Relaxed structures: Fm-3m Au(100) on Fm-3m NaI(100)

5 cells of Au(100) on 2 of NaI(100), with [031] along [001]; the film is strained by −1.8% and −1.8% in the plane and +2.9% along its normal. The learned potential PET-MAD placed the film on the substrate, for up to three pairs of terminations. DFT then relaxed up to 6 Å on each side of the interface, with the rest of the substrate held and the rest of the film rigid, and the same atoms of each slab alone.

The interface (Au30I12Na12), relaxed in r2SCAN+rVV10:
54
Lattice="4.512 4.512 0 -4.512 4.512 0 0 0 43.2" pbc="T T F"
I -4.506 4.511 6.876
I 0.006 4.511 6.876
Na -2.249 2.256 7.049
Na -2.249 6.768 7.049
Na -4.5 4.517 10.086
Na 0.012 4.517 10.086
I -2.253 2.257 10.152
I -2.253 6.769 10.152
I 0 0 13.309
Na -2.256 2.256 13.309
Na 2.256 2.256 13.309
I 0 4.512 13.309
Na 0 0 16.499
I -2.256 2.256 16.499
I 2.256 2.256 16.499
Na 0 4.512 16.499
Na -2.249 2.257 19.654
Na 2.264 2.269 19.656
I -4.499 4.52 19.676
I 0.002 4.52 19.73
I -2.232 2.265 22.824
I 2.266 2.291 22.826
Na -4.482 4.519 22.86
Na 0.007 4.55 23.072
Au 0.917 2.899 25.78
Au -1.763 3.836 25.789
Au 1.86 5.586 25.759
Au -0.832 6.524 25.769
Au 0.051 0.195 25.864
Au 0.051 4.717 27.844
Au -0.862 2.011 27.889
Au 2.744 3.808 27.881
Au -2.653 5.622 27.892
Au 0.953 7.409 27.885
Au 0.046 0.201 29.993
Au 0.944 2.914 29.979
Au -1.755 3.816 29.978
Au 1.848 5.614 29.979
Au -0.854 6.518 29.977
Au -0.857 2.007 32.082
Au 2.752 3.812 32.082
Au 0.045 4.715 32.082
Au -2.662 5.617 32.082
Au 0.948 7.422 32.082
Au 0.042 0.196 34.211
Au 0.944 2.903 34.211
Au -1.763 3.805 34.211
Au 1.846 5.61 34.211
Au -0.861 6.512 34.211
Au -0.859 2.001 36.326
Au 2.751 3.805 36.326
Au 0.043 4.708 36.326
Au -2.664 5.61 36.326
Au 0.946 7.415 36.326

The strained slab of Fm-3m Au(100) alone (Au30), relaxed in r2SCAN+rVV10:
30
Lattice="4.512 4.512 0 -4.512 4.512 0 0 0 24" pbc="T T F"
Au 0.045 0.211 6.789
Au 0.948 2.918 6.789
Au -1.759 3.821 6.789
Au 1.85 5.625 6.789
Au -0.857 6.528 6.789
Au -0.858 2.016 8.864
Au 2.752 3.821 8.864
Au 0.045 4.723 8.864
Au -2.663 5.626 8.864
Au 0.947 7.43 8.864
Au 0.045 0.212 10.963
Au 0.947 2.919 10.963
Au -1.76 3.821 10.963
Au 1.849 5.626 10.963
Au -0.858 6.529 10.963
Au -0.857 2.016 13.057
Au 2.752 3.821 13.057
Au 0.045 4.723 13.057
Au -2.662 5.626 13.057
Au 0.947 7.431 13.057
Au 0.041 0.204 15.186
Au 0.944 2.911 15.186
Au -1.763 3.814 15.186
Au 1.846 5.619 15.186
Au -0.861 6.521 15.186
Au -0.859 2.009 17.302
Au 2.75 3.814 17.302
Au 0.043 4.716 17.302
Au -2.664 5.619 17.302
Au 0.946 7.423 17.302
